Relaxed structures from a DFT study of an O vacancy holding one H in amorphous Ga-Zn oxide (Ga:Zn = 1:5)

They can include metastable forms and reference structures, such as a clean host or a free molecule. Learned potentials proposed many of the starting structures, and made any amorphous part.

A periodic cell (Ga12HO77Zn60, charge +1), relaxed in r2SCAN:
150
Lattice="12.244 0 0 0 12.244 0 0 0 12.244" pbc="T T T"
O 2.678 9.792 0.017
Zn 9.055 11.602 0.033
Ga 0.968 3.558 0.207
O 7.614 10.384 0.232
O 5.027 12.157 0.181
Ga 3.825 8.353 0.286
O 10.262 9.947 0.289
Zn 5.722 10.341 0.435
Zn 7.584 2.419 0.509
O 0.901 5.346 0.609
O 12.213 0.356 0.673
Ga 8.75 8.988 0.744
O 9.414 2.257 0.979
Zn 5.816 4.441 1.145
Zn 2.747 5.843 1.119
Zn 11.488 6.264 1.277
O 9.691 5.579 1.466
O 5.174 8.843 1.61
Zn 11.247 11.216 1.636
O 3.103 1.362 1.761
O 0.546 2.805 1.797
O 4.045 4.672 1.798
O 0.282 9.791 1.795
Ga 1.183 1.074 1.877
O 2.675 7.692 1.862
Zn 2.199 9.815 1.908
Zn 5.132 0.755 2.006
O 6.253 2.469 1.979
O 9.465 11.887 2.113
O 6.475 5.953 2.465
Ga 9.453 1.44 2.611
O 8.272 8.954 2.576
Zn 6.569 7.872 2.674
Zn 3.432 3.041 2.791
Zn 8.42 5.609 2.861
Zn 7.908 10.981 2.947
O 5.976 11.464 2.872
O 12.128 6.86 3.028
Zn 11.975 8.841 3.317
Zn 4.887 9.852 3.297
O 0.984 0.3 3.513
Zn 4.902 5.377 3.5
Zn 1.881 7.1 3.515
O 3.1 10.485 3.471
Zn 0.083 3.506 3.557
O 10.786 2.106 3.671
O 8.081 1.51 3.868
Ga 6.726 2.832 3.915
O 1.984 3.697 3.955
O 4.961 3.496 4.127
O 7.931 4.244 4.271
Zn 2.671 0.066 4.368
Zn 10.827 6.383 4.39
Zn 9.05 8.649 4.449
O 8.874 6.718 4.463
O 5.947 8.607 4.466
O 4.375 0.902 4.637
O 3.443 6.224 4.564
Zn 11.843 0.838 4.725
Zn 9.635 3.354 4.777
O 11.196 4.517 4.779
O 1.203 8.445 4.778
O 10.851 9.196 4.795
Zn 5.954 11.971 4.824
O 7.83 11.186 4.921
Zn 2.478 9.782 5.19
Ga 2.618 4.718 5.291
Zn 8.794 0.556 5.59
Zn 4.762 7.491 5.591
Zn 7.639 5.664 5.663
Ga 4.639 2.217 5.924
O 6.48 2.408 5.939
Zn 6.93 9.666 5.929
O 10.624 12.221 5.952
Ga 12.219 8.511 6.156
O 2.131 11.473 6.173
O 0.4 1.799 6.273
O 11.311 6.886 6.338
O 3.691 8.867 6.369
O 9.339 2.468 6.46
O 3.605 3.649 6.51
O 5.85 6.141 6.537
O 5.59 10.951 6.538
Zn 11.637 4.906 6.644
O 8.68 9.006 6.551
Zn 10.079 10.495 6.601
O 1.369 4.95 6.662
Zn 0.413 11.963 7.049
Zn 1.667 2.913 7.088
Zn 9.677 7.37 7.24
O 11.935 10.031 7.189
Zn 3.744 11.279 7.206
Ga 7.704 2.496 7.327
Zn 11.021 1.992 7.438
O 4.421 1.021 7.51
O 8.431 5.938 7.465
Zn 4.567 5.088 7.581
O 7.874 0.687 7.696
Zn 6.102 0.034 7.857
O 1.175 8.046 7.918
Ga 2.99 8.538 8.01
O 10.951 3.932 8.16
Zn 1.614 6.151 8.161
Zn 6.801 6.776 8.234
O 3.55 6.809 8.402
O 11.926 0.636 8.682
O 9.664 10.85 8.691
O 7.544 3.475 8.831
Zn 9.112 4.631 8.775
Zn 8.629 9.302 8.768
O 2.068 2.61 8.887
Zn 11.985 9.043 8.923
O 3.509 10.089 8.942
O 10.254 8.088 9.024
O 6.884 8.645 8.97
Zn 3.707 1.593 9.203
Zn 8.58 0.055 9.348
O 4.388 4.427 9.367
Zn 5.416 9.868 9.585
O 6.416 11.618 9.718
O 1.086 5.339 9.83
Zn 11.162 11.5 9.841
Zn 11.612 4.34 9.95
Zn 0.906 1.454 9.955
O 6.311 6.132 10.018
Zn 2.628 4.054 10.056
Zn 4.383 6.314 10.147
Zn 6.146 3.929 10.159
O 0.322 10.207 10.385
O 2.521 0.437 10.521
O 9.887 5.227 10.495
O 5.061 2.048 10.572
Zn 2.299 10.768 10.625
Zn 10.183 7.176 10.708
O 9.812 0.368 10.866
Zn 6.844 7.784 10.896
Ga 6.042 0.594 11.056
O 12.086 2.813 11.12
Zn 1.191 6.616 11.283
O 5.233 8.855 11.262
H 7.484 1.114 11.633
O 3.189 6.814 11.583
O 2.633 3.246 11.801
O 11.781 7.444 11.828
O 8.501 7.539 11.857
Zn 3.437 1.452 11.975
O 7.084 4.157 11.981
Zn 10.866 1.614 12.084
Zn 8.725 5.258 12.091
Zn 12.113 9.34 12.103

A periodic cell (Ga12HO77Zn60, charge +1), relaxed in HSE06:
150
Lattice="12.244 0 0 0 12.244 0 0 0 12.244" pbc="T T T"
O 2.696 9.795 0.018
Zn 9.056 11.612 0.059
Ga 0.964 3.558 0.203
O 7.613 10.394 0.237
O 5.035 12.157 0.189
Ga 3.825 8.353 0.284
O 10.257 9.956 0.309
Zn 5.724 10.335 0.429
Zn 7.577 2.42 0.503
O 0.904 5.342 0.601
O 12.214 0.373 0.684
Ga 8.743 9.001 0.746
O 9.403 2.245 0.978
Zn 2.757 5.841 1.098
Zn 5.829 4.436 1.164
Zn 11.488 6.258 1.273
O 9.69 5.567 1.465
O 5.168 8.845 1.609
Zn 11.257 11.227 1.64
O 3.098 1.367 1.759
O 0.551 2.817 1.796
O 4.046 4.67 1.794
O 0.282 9.794 1.792
Ga 1.183 1.09 1.883
O 2.682 7.683 1.86
Zn 2.199 9.807 1.902
Zn 5.135 0.755 2.006
O 6.258 2.47 1.984
O 9.468 11.894 2.124
O 6.475 5.957 2.472
Ga 9.45 1.444 2.612
O 8.268 8.956 2.573
Zn 6.559 7.878 2.678
Zn 3.43 3.047 2.793
Zn 8.418 5.61 2.865
O 5.975 11.47 2.887
O 12.133 6.846 3.025
Zn 7.907 10.984 2.954
Zn 11.988 8.819 3.302
Zn 4.886 9.857 3.29
O 0.983 0.315 3.511
Zn 4.894 5.368 3.494
Zn 1.89 7.099 3.515
O 3.096 10.476 3.474
Zn 0.082 3.518 3.554
O 10.781 2.112 3.666
O 8.084 1.52 3.867
Ga 6.728 2.837 3.921
O 1.984 3.701 3.96
O 4.968 3.494 4.126
O 7.929 4.244 4.28
Zn 2.666 0.051 4.371
Zn 10.834 6.384 4.397
Zn 9.05 8.646 4.446
O 8.88 6.718 4.459
O 5.944 8.609 4.469
O 4.365 0.906 4.645
O 3.444 6.216 4.571
Zn 11.844 0.858 4.724
Zn 9.633 3.351 4.782
O 11.191 4.517 4.78
O 1.204 8.438 4.777
O 10.856 9.171 4.774
Zn 5.958 11.986 4.83
O 7.837 11.194 4.925
Zn 2.474 9.775 5.192
Ga 2.626 4.711 5.293
Zn 8.807 0.563 5.584
Zn 4.759 7.494 5.597
Zn 7.642 5.674 5.665
Ga 4.64 2.206 5.931
O 6.477 2.392 5.941
Zn 6.93 9.679 5.923
O 10.634 12.211 5.944
Ga 12.2 8.516 6.13
O 2.126 11.464 6.176
O 0.402 1.799 6.28
O 11.321 6.886 6.343
O 3.69 8.872 6.373
O 9.336 2.458 6.462
O 3.613 3.643 6.504
O 5.851 6.145 6.542
O 8.681 9.007 6.546
O 5.592 10.96 6.537
Zn 11.651 4.903 6.636
Zn 10.072 10.501 6.619
O 1.382 4.944 6.664
Zn 0.401 11.957 7.045
Zn 1.673 2.913 7.091
Zn 9.685 7.372 7.237
O 11.924 10.016 7.18
Zn 3.745 11.274 7.201
Ga 7.704 2.489 7.325
Zn 11.025 1.992 7.441
O 4.419 1.015 7.514
O 8.437 5.946 7.463
Zn 4.566 5.084 7.582
O 7.869 0.696 7.716
Zn 6.103 0.035 7.86
O 1.183 8.053 7.925
Ga 2.989 8.54 8.007
O 10.953 3.932 8.153
Zn 1.618 6.161 8.156
Zn 6.806 6.779 8.233
O 3.551 6.814 8.391
O 11.93 0.632 8.687
O 9.651 10.853 8.693
O 7.54 3.486 8.812
Zn 9.116 4.631 8.765
Zn 8.639 9.29 8.768
O 2.073 2.605 8.887
Zn 11.989 9.036 8.914
O 3.513 10.082 8.939
O 10.253 8.086 9.025
O 6.889 8.646 8.97
Zn 3.703 1.58 9.207
Zn 8.56 0.042 9.367
O 4.387 4.437 9.374
Zn 5.417 9.86 9.588
O 6.407 11.619 9.725
O 1.087 5.34 9.82
Zn 11.149 11.502 9.838
Zn 11.613 4.34 9.941
Zn 0.911 1.457 9.953
O 6.309 6.137 10.015
Zn 2.627 4.05 10.054
Zn 4.382 6.325 10.134
Zn 6.151 3.94 10.152
O 0.308 10.202 10.383
O 2.517 0.432 10.526
O 9.887 5.228 10.489
O 5.053 2.04 10.574
Zn 2.287 10.763 10.627
Zn 10.176 7.176 10.713
O 9.806 0.365 10.874
Zn 6.848 7.78 10.891
Ga 6.029 0.591 11.056
O 12.083 2.818 11.121
Zn 1.188 6.605 11.28
O 5.238 8.85 11.267
H 7.486 1.11 11.607
O 3.192 6.821 11.579
O 2.621 3.243 11.798
O 11.781 7.442 11.824
O 8.504 7.559 11.859
Zn 3.432 1.454 11.974
O 7.082 4.158 11.981
Zn 10.862 1.618 12.082
Zn 8.738 5.237 12.087
Zn 12.091 9.338 12.103

A periodic cell (Ga12HO77Zn60, net moment 1 μB), relaxed in r2SCAN:
150
Lattice="12.244 0 0 0 12.244 0 0 0 12.244" pbc="T T T"
O 2.709 9.813 0.015
Ga 0.946 3.549 0.214
O 5.082 12.184 0.181
Ga 3.872 8.39 0.283
O 10.246 9.921 0.345
Zn 7.548 2.301 0.466
Zn 5.787 10.376 0.498
O 0.913 5.344 0.611
O 12.217 0.318 0.652
O 7.681 10.543 0.787
Ga 8.759 8.962 0.907
O 9.336 2.008 0.975
Zn 2.765 5.863 1.112
Zn 5.843 4.396 1.168
Zn 11.498 6.261 1.293
O 9.714 5.528 1.482
O 5.183 8.84 1.632
Zn 11.17 11.229 1.644
O 3.096 1.356 1.757
O 0.552 2.795 1.808
O 4.047 4.667 1.776
O 0.285 9.815 1.782
Ga 1.166 1.055 1.862
O 2.675 7.701 1.857
Zn 2.196 9.813 1.903
Zn 5.127 0.763 2.025
O 6.245 2.47 1.982
O 6.475 5.928 2.47
Ga 9.442 1.347 2.679
Zn 6.539 7.844 2.729
O 8.288 8.808 2.692
O 9.693 11.787 2.669
Zn 3.405 3.048 2.777
Zn 8.434 5.625 2.877
Zn 7.903 10.979 2.889
O 5.916 11.471 2.902
O 12.128 6.877 3.035
Zn 11.984 8.872 3.306
Zn 4.871 9.847 3.325
O 0.982 0.329 3.519
Zn 4.887 5.37 3.492
Zn 1.881 7.109 3.51
O 3.077 10.482 3.482
Zn 0.08 3.509 3.575
O 10.761 2.18 3.661
O 8.039 1.51 3.908
Ga 6.712 2.845 3.929
O 1.979 3.736 3.946
O 4.933 3.489 4.112
O 7.919 4.25 4.272
Zn 2.666 0.074 4.368
Zn 10.847 6.412 4.428
O 8.9 6.676 4.498
O 5.912 8.604 4.496
Zn 9.045 8.63 4.512
O 3.442 6.231 4.564
Zn 11.79 0.849 4.677
O 4.367 0.91 4.668
Zn 9.635 3.4 4.771
O 11.218 4.547 4.811
O 1.214 8.429 4.795
O 10.878 9.167 4.802
Zn 5.936 11.957 4.835
O 7.769 11.17 4.923
Zn 2.471 9.783 5.208
Ga 2.602 4.738 5.301
Zn 8.774 0.514 5.573
Zn 4.747 7.487 5.615
Zn 7.659 5.66 5.688
Ga 4.623 2.24 5.932
O 10.629 0 5.958
O 6.446 2.528 5.967
Zn 6.918 9.673 5.996
Ga 12.202 8.516 6.148
O 0.399 1.836 6.226
O 2.125 11.486 6.172
O 11.283 6.913 6.41
O 3.671 8.861 6.393
O 9.352 2.526 6.464
O 3.591 3.673 6.518
O 5.853 6.134 6.541
O 8.683 8.995 6.485
Zn 10.072 10.485 6.576
O 5.554 10.955 6.572
Zn 11.623 4.945 6.679
O 1.363 4.972 6.679
Zn 0.389 11.986 6.995
Zn 1.653 2.92 7.098
O 11.96 10.034 7.188
Zn 3.721 11.294 7.225
Ga 7.711 2.548 7.302
Zn 9.633 7.455 7.313
Zn 11.033 2.033 7.404
O 4.4 1.051 7.518
O 8.437 5.956 7.495
O 7.839 0.717 7.589
Zn 4.577 5.089 7.59
Zn 6.078 0.064 7.859
O 1.187 8.042 7.979
Ga 2.994 8.542 8.042
O 10.964 3.952 8.194
Zn 1.624 6.151 8.189
Zn 6.799 6.83 8.216
O 3.565 6.811 8.42
O 9.694 10.924 8.527
O 11.97 0.693 8.647
Zn 9.122 4.656 8.799
O 2.081 2.637 8.896
O 7.581 3.456 8.86
O 6.849 8.691 8.854
Zn 11.992 9.038 8.924
O 3.503 10.102 8.965
O 10.237 8.139 9.096
Zn 8.657 9.421 9.106
Zn 8.637 0.152 9.198
Zn 3.712 1.595 9.224
O 4.424 4.448 9.389
Zn 5.441 9.911 9.566
Zn 11.192 11.514 9.706
O 6.391 11.697 9.715
O 1.098 5.34 9.862
Zn 0.913 1.489 9.974
Zn 11.611 4.348 9.988
O 6.358 6.18 10.036
Zn 2.657 4.072 10.071
Zn 6.179 3.933 10.175
Zn 4.432 6.333 10.155
O 0.309 10.232 10.383
O 2.527 0.454 10.527
O 9.891 5.261 10.525
O 5.065 2.082 10.599
Zn 2.303 10.78 10.623
H 8.289 9.923 10.666
O 9.798 0.335 10.77
Zn 10.166 7.21 10.781
Zn 6.908 7.858 10.858
Ga 6.131 0.673 11.088
O 12.042 2.792 11.148
Zn 1.209 6.635 11.3
O 5.322 8.956 11.295
O 3.228 6.856 11.579
Zn 8.92 11.142 11.661
O 2.607 3.231 11.797
O 11.801 7.463 11.853
Zn 3.463 1.456 11.984
O 7.112 4.109 11.991
O 8.485 7.552 11.963
Zn 10.822 1.5 12.068
Zn 8.717 5.249 12.116
Zn 12.109 9.374 12.11

A periodic cell (Ga12HO77Zn60, net moment 1 μB), relaxed in HSE06:
150
Lattice="12.244 0 0 0 12.244 0 0 0 12.244" pbc="T T T"
O 2.777 9.843 0.021
Ga 0.96 3.554 0.183
O 5.074 12.197 0.19
Ga 3.881 8.386 0.271
O 10.225 9.927 0.393
Zn 7.54 2.313 0.493
O 0.921 5.352 0.512
Zn 5.766 10.38 0.521
O 12.194 0.368 0.693
O 7.659 10.57 0.795
Ga 8.717 8.98 0.897
O 9.334 2.054 0.986
Zn 2.751 5.866 1.039
Zn 5.826 4.393 1.183
Zn 11.512 6.215 1.213
O 9.713 5.512 1.465
O 5.154 8.846 1.647
O 0.318 9.849 1.701
Zn 11.185 11.243 1.675
O 3.089 1.363 1.775
O 0.584 2.845 1.804
O 4.025 4.687 1.774
O 2.669 7.692 1.831
Ga 1.159 1.095 1.88
Zn 2.223 9.821 1.891
Zn 5.113 0.772 2.043
O 6.24 2.474 2
O 6.46 5.926 2.475
O 9.67 11.817 2.637
Ga 9.445 1.373 2.675
Zn 6.486 7.842 2.747
O 8.216 8.809 2.665
Zn 3.384 3.074 2.778
Zn 8.413 5.617 2.852
Zn 7.888 11.002 2.887
O 5.892 11.471 2.915
O 12.14 6.789 2.984
Zn 11.998 8.748 3.089
Zn 4.85 9.849 3.343
O 0.986 0.357 3.526
Zn 4.867 5.369 3.494
Zn 1.912 7.093 3.492
O 3.053 10.457 3.522
Zn 0.083 3.531 3.576
O 10.768 2.188 3.656
O 8.053 1.535 3.91
Ga 6.712 2.857 3.941
O 1.975 3.767 3.969
O 4.934 3.493 4.114
O 7.923 4.253 4.276
Zn 2.659 0.05 4.381
Zn 10.824 6.364 4.362
O 8.9 6.676 4.459
O 5.866 8.6 4.535
Zn 9.004 8.628 4.456
O 10.832 9.186 4.518
O 3.446 6.243 4.583
O 4.356 0.91 4.677
Zn 11.798 0.881 4.685
O 1.172 8.427 4.714
Zn 9.631 3.388 4.783
O 11.211 4.54 4.827
Zn 5.926 11.962 4.844
O 7.762 11.195 4.923
Zn 2.397 9.767 5.245
Ga 2.613 4.755 5.319
Zn 8.806 0.515 5.561
Zn 7.659 5.685 5.673
Zn 4.691 7.524 5.697
Ga 4.622 2.228 5.939
Ga 11.99 8.596 5.851
O 10.672 12.185 5.949
O 6.443 2.523 5.973
Zn 6.935 9.681 5.976
O 0.389 1.877 6.224
O 2.097 11.484 6.194
O 11.29 6.967 6.36
O 8.73 9.008 6.423
O 9.359 2.48 6.461
O 3.595 3.668 6.513
O 5.87 6.152 6.531
O 3.519 8.833 6.49
O 5.541 10.923 6.567
O 1.39 5.023 6.702
Zn 11.656 4.997 6.666
Zn 10.028 10.515 6.674
Zn 0.357 11.982 6.987
Zn 1.664 2.934 7.098
O 11.97 9.896 7.131
Zn 3.708 11.243 7.23
Ga 7.719 2.511 7.298
Zn 9.643 7.472 7.315
Zn 11.053 2.077 7.419
O 4.404 1.026 7.51
O 8.457 5.971 7.476
O 7.84 0.689 7.583
Zn 4.617 5.067 7.582
Zn 6.074 0.046 7.835
O 10.969 3.989 8.167
Zn 1.699 6.15 8.235
Zn 6.814 6.832 8.211
Ga 3.028 8.532 8.216
O 3.674 6.78 8.366
O 11.969 0.697 8.63
O 9.694 10.916 8.574
O 7.6 3.446 8.835
Zn 9.125 4.664 8.778
O 1.361 7.988 8.768
O 2.101 2.602 8.879
O 6.893 8.691 8.86
Zn 11.995 9.024 8.921
O 3.588 10.136 9.008
O 10.228 8.129 9.1
Zn 8.553 0.092 9.24
Zn 3.714 1.548 9.22
Zn 8.691 9.403 9.211
O 4.449 4.423 9.388
Zn 5.508 9.916 9.596
Zn 11.17 11.572 9.739
O 6.455 11.718 9.719
O 1.131 5.253 9.86
Zn 0.924 1.483 9.963
Zn 11.623 4.339 9.972
O 6.383 6.165 10.021
Zn 2.69 4.018 10.071
Zn 4.456 6.299 10.139
Zn 6.198 3.896 10.162
O 0.272 10.301 10.382
O 2.522 0.441 10.53
O 9.894 5.246 10.516
O 5.077 2.059 10.573
Zn 2.284 10.769 10.633
H 8.285 9.973 10.721
O 9.771 0.371 10.784
Zn 10.162 7.193 10.786
Zn 6.906 7.823 10.868
Ga 6.118 0.666 11.097
O 12.05 2.783 11.137
Zn 1.219 6.695 11.155
O 5.358 8.952 11.316
O 3.258 6.867 11.55
Zn 8.943 11.201 11.742
O 2.62 3.194 11.8
O 11.809 7.474 11.817
Zn 3.451 1.419 11.994
O 7.095 4.103 11.997
O 8.491 7.569 11.96
Zn 10.813 1.533 12.078
Zn 8.729 5.196 12.102
Zn 12.062 9.392 12.064

A periodic cell (Ga12HO77Zn60, charge -1), relaxed in r2SCAN:
150
Lattice="12.244 0 0 0 12.244 0 0 0 12.244" pbc="T T T"
Zn 9.015 4.583 0.013
O 2.764 9.819 0.088
Ga 1.001 3.509 0.209
O 5.016 12.157 0.238
O 10.236 9.968 0.333
O 7.526 10.381 0.325
Ga 3.779 8.285 0.387
Zn 5.614 10.311 0.405
O 0.913 5.298 0.588
O 0.087 0.322 0.736
O 9.444 2.438 0.755
Ga 8.732 9.05 0.799
Zn 5.88 4.025 1.01
Zn 2.769 5.766 1.066
Zn 11.509 6.199 1.303
O 4.172 4.664 1.645
O 9.758 5.416 1.557
Zn 11.171 11.255 1.55
O 5.127 8.888 1.699
O 3.091 1.345 1.792
O 0.488 2.797 1.797
O 0.27 9.813 1.773
O 2.668 7.602 1.871
Zn 2.18 9.923 1.919
Zn 5.141 0.704 2.03
Ga 1.224 1.097 1.954
O 9.39 12.052 2.011
O 5.846 2.499 2.293
Ga 9.353 1.638 2.43
O 6.557 6.094 2.373
Zn 6.603 7.978 2.7
O 8.298 9.062 2.65
Zn 3.629 3.043 2.76
Zn 8.389 5.655 2.864
Zn 7.901 11.084 2.933
O 12.148 6.815 3.047
O 5.96 11.498 3.003
Zn 4.956 5.566 3.273
Zn 12.021 8.801 3.266
Zn 4.875 9.896 3.374
O 3.067 10.505 3.518
O 0.965 0.328 3.585
O 10.714 2.151 3.589
Zn 0.145 3.565 3.57
Zn 1.902 7.046 3.566
O 8.048 1.691 3.749
O 2.071 3.683 3.884
Ga 6.553 2.941 4.026
O 4.842 3.885 4.292
O 7.831 4.312 4.362
Zn 10.814 6.392 4.412
Zn 2.629 0.077 4.458
O 3.501 6.277 4.529
O 8.878 6.758 4.468
O 5.964 8.651 4.524
Zn 9.072 8.7 4.497
Zn 11.788 0.934 4.7
O 4.292 0.956 4.729
Zn 9.573 3.405 4.719
O 10.894 9.18 4.73
O 11.187 4.509 4.776
O 1.203 8.427 4.798
O 7.874 11.299 4.923
Zn 5.977 12.091 4.909
Ga 3.007 4.564 5.169
Zn 2.458 9.766 5.226
Zn 8.871 0.665 5.359
Zn 4.768 7.498 5.614
Zn 7.647 5.746 5.728
O 6.399 2.204 5.871
Zn 6.977 9.73 5.916
O 10.627 0.017 5.968
Ga 12.141 8.547 6.112
Ga 4.575 2.004 6.211
O 0.388 1.815 6.277
O 2.134 11.439 6.255
O 9.265 2.431 6.391
O 11.276 6.903 6.371
O 3.7 8.896 6.42
O 1.489 4.916 6.522
O 3.665 3.546 6.643
Zn 11.732 4.928 6.613
O 5.864 6.194 6.614
O 8.716 9.096 6.572
O 5.646 10.982 6.565
Zn 9.994 10.646 6.813
Zn 0.398 11.963 7.047
Zn 1.66 2.97 7.077
O 11.856 10.006 7.241
Ga 7.63 2.463 7.278
Zn 9.682 7.479 7.341
Zn 3.785 11.155 7.274
Zn 10.985 1.992 7.395
O 8.473 6.024 7.516
Zn 4.662 5.051 7.641
O 4.431 0.857 7.676
O 7.815 0.781 7.947
O 1.146 7.976 7.914
Ga 2.943 8.474 8.026
O 10.921 3.934 8.091
Zn 1.657 6.062 8.071
Zn 6.193 12.091 8.073
Zn 6.829 6.776 8.327
O 3.547 6.768 8.403
O 7.279 3.729 8.516
O 11.866 0.592 8.681
Zn 9.042 4.593 8.77
O 9.566 11.017 8.8
O 2.072 2.515 8.863
Zn 11.988 8.924 8.943
Zn 8.583 9.442 8.973
O 3.436 9.985 9.002
O 6.908 8.621 9.094
O 10.187 8.137 9.16
Zn 3.7 1.472 9.335
O 4.349 4.411 9.413
Zn 8.97 0.619 9.466
Zn 5.321 9.711 9.71
O 1.07 5.285 9.762
Zn 0.884 1.396 9.932
Zn 11.594 4.279 9.895
Zn 11.217 11.363 9.878
O 6.022 11.482 9.865
Zn 2.596 3.97 10.04
H 8.962 2.312 10.084
Zn 6.103 3.849 10.148
O 6.271 6.086 10.075
Zn 4.346 6.296 10.183
O 0.349 10.075 10.415
O 9.87 5.108 10.529
O 2.457 0.375 10.576
O 5.072 1.987 10.64
Zn 2.297 10.699 10.663
Zn 10.047 7.072 10.808
Zn 6.854 7.654 11.034
O 10.118 0.208 11.072
O 12.132 2.801 11.095
Ga 6.207 0.566 11.164
Zn 1.135 6.552 11.236
O 5.205 8.684 11.369
Zn 8.062 2.05 11.592
O 3.1 6.815 11.561
O 2.653 3.178 11.8
O 11.731 7.361 11.846
O 7.184 3.869 11.888
Zn 3.482 1.365 12.013
O 8.512 7.603 11.951
Zn 12.022 9.26 12.132
Zn 11.036 1.564 12.155
Zn 8.796 11.732 12.228

A periodic cell (Ga12HO77Zn60, charge -1), relaxed in HSE06:
150
Lattice="12.244 0 0 0 12.244 0 0 0 12.244" pbc="T T T"
Zn 9.001 4.609 0.002
Zn 8.797 11.73 0.012
O 2.765 9.813 0.086
Ga 0.997 3.505 0.204
O 5.023 12.156 0.246
O 7.527 10.364 0.281
Ga 3.775 8.284 0.394
O 10.235 9.963 0.358
Zn 5.62 10.306 0.399
O 0.916 5.289 0.581
O 0.079 0.341 0.753
O 9.443 2.43 0.768
Ga 8.724 9.052 0.796
Zn 5.871 3.98 1.01
Zn 2.784 5.746 1.045
Zn 11.51 6.19 1.294
O 4.171 4.634 1.646
O 9.748 5.424 1.551
Zn 11.175 11.259 1.552
O 5.117 8.902 1.699
O 3.088 1.346 1.794
O 0.499 2.811 1.799
O 0.281 9.821 1.764
O 2.698 7.565 1.87
Zn 2.185 9.967 1.907
Zn 5.147 0.701 2.033
Ga 1.222 1.113 1.961
O 9.382 12.051 2.021
O 5.884 2.482 2.296
Ga 9.357 1.635 2.435
O 6.547 6.107 2.398
O 8.283 9.068 2.64
Zn 6.583 7.987 2.709
Zn 3.62 3.033 2.784
Zn 8.377 5.657 2.866
O 12.153 6.802 3.038
Zn 7.903 11.084 2.959
O 5.964 11.504 3.022
Zn 12.034 8.778 3.233
Zn 4.948 5.533 3.271
Zn 4.875 9.907 3.374
O 3.064 10.503 3.523
O 0.97 0.34 3.584
O 10.719 2.149 3.587
Zn 0.141 3.571 3.57
Zn 1.916 7.051 3.562
O 8.07 1.699 3.763
O 2.065 3.686 3.901
Ga 6.565 2.938 4.029
O 4.849 3.854 4.287
O 7.834 4.309 4.368
Zn 10.814 6.39 4.406
Zn 2.626 0.07 4.466
O 3.503 6.263 4.539
O 8.882 6.756 4.462
O 5.957 8.659 4.532
Zn 9.063 8.695 4.489
Zn 11.794 0.943 4.701
O 4.284 0.965 4.733
Zn 9.571 3.39 4.726
O 10.89 9.165 4.681
O 11.177 4.51 4.776
O 1.198 8.427 4.789
O 7.876 11.306 4.94
Zn 5.979 12.107 4.922
Ga 2.982 4.573 5.184
Zn 2.45 9.762 5.229
Zn 8.892 0.663 5.361
Zn 4.766 7.498 5.62
Zn 7.649 5.75 5.728
O 6.404 2.196 5.874
Zn 6.967 9.743 5.924
O 10.644 12.24 5.959
Ga 12.107 8.56 6.062
Ga 4.578 2.02 6.198
O 0.389 1.824 6.279
O 2.123 11.432 6.255
O 9.271 2.418 6.403
O 11.28 6.913 6.364
O 3.69 8.891 6.419
O 1.489 4.917 6.538
O 3.67 3.559 6.634
Zn 11.733 4.936 6.602
O 5.869 6.199 6.617
O 8.715 9.092 6.552
O 5.635 10.99 6.568
Zn 9.981 10.648 6.828
Zn 0.377 11.957 7.037
Zn 1.663 2.97 7.086
O 11.845 9.984 7.219
Ga 7.635 2.453 7.279
Zn 9.683 7.482 7.334
Zn 3.774 11.162 7.273
Zn 10.999 2.004 7.405
O 8.479 6.028 7.514
Zn 4.66 5.056 7.644
O 4.42 0.872 7.661
O 1.16 7.975 7.947
O 7.803 0.781 7.956
Ga 2.944 8.475 8.026
O 10.931 3.942 8.088
Zn 1.664 6.072 8.085
Zn 6.174 12.11 8.071
Zn 6.836 6.783 8.323
O 3.558 6.773 8.395
O 7.291 3.723 8.506
O 11.876 0.592 8.682
Zn 9.051 4.593 8.763
O 9.559 11.015 8.802
O 2.083 2.514 8.865
Zn 11.992 8.923 8.928
Zn 8.6 9.429 9.001
O 3.438 9.981 8.996
O 6.913 8.626 9.093
O 10.188 8.136 9.155
Zn 3.705 1.462 9.335
O 4.353 4.421 9.42
Zn 8.933 0.602 9.49
Zn 5.323 9.71 9.713
O 1.075 5.279 9.765
Zn 0.896 1.4 9.93
Zn 11.595 4.279 9.896
Zn 11.207 11.38 9.875
O 6 11.488 9.859
Zn 2.603 3.965 10.044
H 8.977 2.329 10.079
Zn 6.111 3.856 10.134
O 6.277 6.092 10.068
Zn 4.354 6.307 10.175
O 0.334 10.08 10.407
O 9.875 5.115 10.524
O 2.46 0.369 10.576
O 5.071 1.982 10.644
Zn 2.288 10.692 10.656
Zn 10.055 7.077 10.809
Zn 6.852 7.659 11.028
O 10.104 0.206 11.081
O 12.133 2.798 11.096
Ga 6.198 0.56 11.161
Zn 1.143 6.541 11.24
O 5.2 8.678 11.372
Zn 8.068 2.069 11.597
O 3.109 6.812 11.562
O 2.644 3.171 11.8
O 11.74 7.362 11.843
O 7.179 3.876 11.885
O 8.514 7.612 11.944
Zn 3.48 1.359 12.014
Zn 11.025 1.568 12.149
Zn 12.013 9.262 12.126
